Relaxed surfaces of AgCu6Zn6 (I4/mmm)

Miller indices refer to the conventional cell with roughly a = 2.9 Å, c = 38.3 Å. A slab's termination, or an adsorbate's site, needn't be the most stable one. Unless it was free, the lattice is the bulk crystal's, which may come from another functional.

A (001) slab (1 Ag, 6 Cu and 6 Zn atoms), relaxed in r2SCAN with the first 7 atoms held:
13
Lattice="2.9382 0 0 0 2.9382 0 0 0 31.9244" pbc="T T F"
Cu 1.469 1.469 11.521
Zn 0 0 12.973
Cu 1.469 1.469 14.373
Cu 0 0 15.754
Zn 1.469 1.469 17.153
Cu 0 0 18.605
Zn 1.469 1.469 20.052
Zn 0 0 7.232
Cu 1.469 1.469 8.581
Zn 0 0 10.073
Cu 0 0 21.469
Zn 1.469 1.469 22.957
Ag 0 0 24.678

A (110) slab (5 Ag, 30 Cu and 30 Zn atoms), relaxed in r2SCAN:
65
Lattice="4.1553 0 0 -2.0776 19.3224 0 0 0 22.7105" pbc="T T F"
Zn 2.088 4.722 7.101
Zn 2.082 7.565 7.078
Zn -0.005 11.757 7.078
Zn -0.01 14.601 7.101
Ag 0 0 7.205
Zn 2.086 1.879 7.209
Cu 0.001 8.948 7.236
Cu 2.076 10.374 7.236
Zn -0.009 17.443 7.209
Cu 0.012 3.329 7.284
Cu 0.009 6.135 7.254
Cu 2.069 13.188 7.254
Cu 2.066 15.993 7.284
Ag 2.078 0 9.253
Zn -0.007 1.814 9.263
Cu 2.066 3.299 9.317
Zn -0.012 4.718 9.311
Cu 2.067 6.147 9.27
Zn -0.007 7.576 9.292
Cu 2.076 8.957 9.251
Cu 0.002 10.365 9.251
Zn 2.084 11.746 9.292
Cu 0.011 13.176 9.27
Zn 2.09 14.604 9.311
Cu 0.011 16.024 9.317
Zn 2.084 17.508 9.263
Ag 0 0 11.355
Zn 2.08 1.792 11.355
Cu 0.005 3.245 11.355
Zn 2.085 4.724 11.355
Cu 0.008 6.15 11.355
Zn 2.082 7.598 11.355
Cu 0.001 8.988 11.355
Cu 2.076 10.335 11.355
Zn -0.005 11.724 11.355
Cu 2.07 13.172 11.355
Zn -0.007 14.598 11.355
Cu 2.073 16.078 11.355
Zn -0.002 17.53 11.355
Zn -0.007 1.814 13.448
Cu 2.066 3.299 13.394
Zn -0.012 4.718 13.399
Cu 2.067 6.147 13.441
Zn -0.007 7.576 13.418
Zn 2.084 11.746 13.418
Cu 0.011 13.176 13.441
Zn 2.09 14.604 13.399
Cu 0.011 16.024 13.394
Zn 2.084 17.508 13.448
Ag 2.078 0 13.458
Cu 2.076 8.957 13.459
Cu 0.002 10.365 13.459
Cu 0.012 3.329 15.427
Cu 2.066 15.993 15.427
Ag 0 0 15.505
Zn 2.086 1.879 15.502
Cu 0.009 6.135 15.457
Cu 0.001 8.948 15.475
Cu 2.076 10.374 15.475
Cu 2.069 13.188 15.457
Zn -0.009 17.443 15.502
Zn 2.088 4.722 15.609
Zn 2.082 7.565 15.632
Zn -0.005 11.757 15.632
Zn -0.01 14.601 15.609

A (1 0 13) slab (5 Ag, 30 Cu and 30 Zn atoms), relaxed in r2SCAN:
65
Lattice="2.9382 0 0 -1.4691 27.1681 0 0 0 23.1971" pbc="T T F"
Zn 0 12.407 7.12
Zn 0 8.304 7.155
Ag 1.469 14.706 7.249
Zn 0 4.233 7.269
Cu 1.469 10.373 7.293
Cu 1.469 2.173 7.414
Zn 0 25.26 7.409
Cu 1.469 6.273 7.5
Zn 0 17.042 7.527
Zn 0 21.147 7.458
Cu 0 0.14 7.555
Cu 1.469 19.093 7.69
Cu 1.469 23.203 7.655
Cu 1.469 8.358 9.243
Zn 0 10.428 9.303
Zn 0 2.175 9.393
Cu 1.469 4.251 9.391
Cu 1.469 0.138 9.539
Zn 0 6.305 9.546
Zn 0 15.054 9.498
Cu 1.469 25.292 9.467
Ag 1.469 12.75 9.574
Cu 1.469 21.198 9.567
Cu 1.469 17.103 9.686
Zn 0 19.142 9.702
Zn 0 23.259 9.683
Zn 0 8.355 11.314
Cu 1.469 2.183 11.433
Zn 0 4.252 11.455
Cu 1.469 14.982 11.544
Cu 0 25.242 11.474
Zn 0 0.107 11.555
Ag 1.469 10.644 11.599
Zn 0 21.182 11.642
Cu 1.469 6.306 11.653
Zn 0 17.037 11.742
Cu 1.469 23.215 11.723
Cu 1.469 19.105 11.764
Zn 0 12.934 11.883
Zn 0 2.146 13.495
Cu 1.469 4.185 13.511
Zn 1.469 25.198 13.514
Cu 1.469 0.09 13.63
Ag 1.469 8.538 13.623
Zn 0 6.234 13.699
Zn 0 14.983 13.651
Cu 1.469 21.15 13.658
Cu 0 23.164 13.731
Cu 1.469 17.037 13.806
Zn 0 19.113 13.804
Zn 0 10.861 13.894
Cu 1.469 12.93 13.954
Cu 1.469 2.196 15.507
Cu 0 25.254 15.542
Cu 0 21.148 15.642
Zn 0 0.142 15.739
Zn 0 4.246 15.67
Cu 1.469 15.015 15.698
Cu 1.469 19.116 15.784
Zn 1.469 23.196 15.788
Ag 1.469 6.582 15.948
Cu 1.469 10.915 15.904
Zn 0 17.056 15.928
Zn 0 12.985 16.042
Zn 0 8.882 16.077

A (112) slab (5 Ag, 30 Cu and 30 Zn atoms), relaxed in r2SCAN with the first 24 atoms held:
65
Lattice="4.1553 0 0 0 19.4338 0 0 0 24.5364" pbc="T T F"
Cu 2.078 12.683 10.485
Zn 0 14.122 10.64
Cu 2.078 15.548 10.793
Zn 0 16.98 10.947
Ag 2.078 18.767 11.139
Zn 0 1.121 11.331
Cu 2.078 2.554 11.485
Zn 0 3.979 11.639
Cu 2.078 5.418 11.793
Zn 0 6.861 11.949
Cu 2.078 8.253 12.098
Cu 0 9.626 12.246
Zn 2.078 11.018 12.396
Cu 0 12.461 12.551
Zn 2.078 13.9 12.705
Cu 0 15.325 12.859
Zn 2.078 16.758 13.013
Ag 0 18.545 13.205
Zn 2.078 0.899 13.397
Cu 0 2.331 13.551
Zn 2.078 3.757 13.704
Cu 0 5.196 13.859
Zn 2.078 6.639 14.014
Cu 0 8.031 14.164
Zn 0 1.767 7.367
Zn 0 4.557 7.38
Cu 2.078 3.182 7.472
Cu 2.078 5.885 7.731
Zn 0 7.345 7.724
Cu 2.078 8.697 8.025
Cu 0 10.102 8.172
Zn 2.078 11.493 8.162
Cu 0 12.901 8.472
Zn 2.078 14.325 8.468
Cu 0 15.719 8.773
Zn 2.078 17.126 8.796
Ag 0 18.874 8.964
Zn 2.078 1.249 9.126
Cu 0 2.83 9.515
Zn 2.078 4.24 9.639
Cu 0 5.655 9.721
Zn 2.078 7.083 9.905
Cu 0 8.473 10.026
Cu 2.078 9.874 10.182
Zn 0 11.258 10.354
Cu 2.078 9.417 14.321
Zn 0 10.798 14.449
Cu 2.078 12.219 14.612
Zn 0 13.633 14.728
Cu 2.078 15.028 14.885
Zn 0 16.527 15
Ag 2.078 18.535 15.394
Cu 2.078 2.192 15.578
Zn 0 0.798 15.653
Zn 0 3.577 15.882
Cu 2.078 4.99 15.876
Zn 0 6.411 16.183
Cu 2.078 7.797 16.188
Cu 0 9.194 16.336
Zn 2.078 10.557 16.629
Cu 0 12.008 16.628
Zn 2.078 13.369 16.936
Cu 0 14.786 16.872
Zn 2.078 16.166 17.103
Ag 0 17.836 17.206

A (001) slab (4 Ag, 24 Cu and 24 Zn atoms), relaxed in r2SCAN:
52
Lattice="2.9382 0 0 0 11.7529 0 0 0 33.7224" pbc="T T F"
Ag 0 8.828 7.423
Ag 0 11.729 7.428
Zn 1.469 1.658 8.854
Zn 1.469 7.156 8.86
Zn 1.469 4.411 9.061
Zn 1.469 10.275 9.098
Cu 0 0.12 10.435
Cu 0 2.934 10.412
Cu 0 5.884 10.424
Cu 0 8.686 10.443
Zn 1.469 10.281 11.786
Zn 1.469 1.509 11.888
Zn 1.469 4.409 11.904
Zn 1.469 7.304 11.903
Cu 0 2.949 13.348
Cu 0 8.845 13.279
Cu 0 11.72 13.273
Cu 0 5.867 13.362
Zn 1.469 1.446 14.747
Zn 1.469 4.399 14.8
Zn 1.469 7.378 14.77
Zn 1.469 10.281 14.768
Cu 0 0.01 16.158
Cu 0 2.905 16.176
Cu 0 5.89 16.167
Cu 0 8.824 16.189
Cu 1.469 4.398 17.533
Cu 1.469 10.317 17.546
Cu 1.469 1.459 17.564
Cu 1.469 7.332 17.556
Zn 0 8.823 18.922
Zn 0 0.023 18.976
Zn 0 2.941 18.954
Zn 0 5.844 18.952
Cu 1.469 1.502 20.45
Cu 1.469 4.377 20.444
Cu 1.469 7.355 20.361
Cu 1.469 10.273 20.374
Zn 0 5.918 21.819
Zn 0 8.813 21.818
Zn 0 11.713 21.834
Zn 0 2.941 21.936
Cu 1.469 1.349 23.287
Cu 1.469 4.536 23.28
Cu 1.469 7.338 23.299
Cu 1.469 10.288 23.31
Zn 0 2.947 24.625
Zn 0 8.811 24.661
Zn 0 6.066 24.863
Zn 0 11.564 24.868
Ag 1.469 1.493 26.294
Ag 1.469 4.394 26.3
